Relaxed surfaces of GeTe (R3m)

Miller indices refer to the conventional cell with roughly a = 3.9 Å, c = 15.2 Å. A slab's termination, or an adsorbate's site, needn't be the most stable one. Unless it was free, the lattice is the bulk crystal's, which may come from another functional.

A (0001) slab (3 Ge and 3 Te atoms), relaxed in r2SCAN+rVV10 with the first 2 atoms held:
6
Lattice="3.8992 0 0 -1.9496 3.3768 0 0 0 27.049" pbc="T T F"
Ge 0 2.251 12.75
Te 1.95 1.126 14.299
Ge 0 0 7.115
Te 0 2.251 8.661
Ge 1.95 1.126 18.389
Te 0 0 19.933
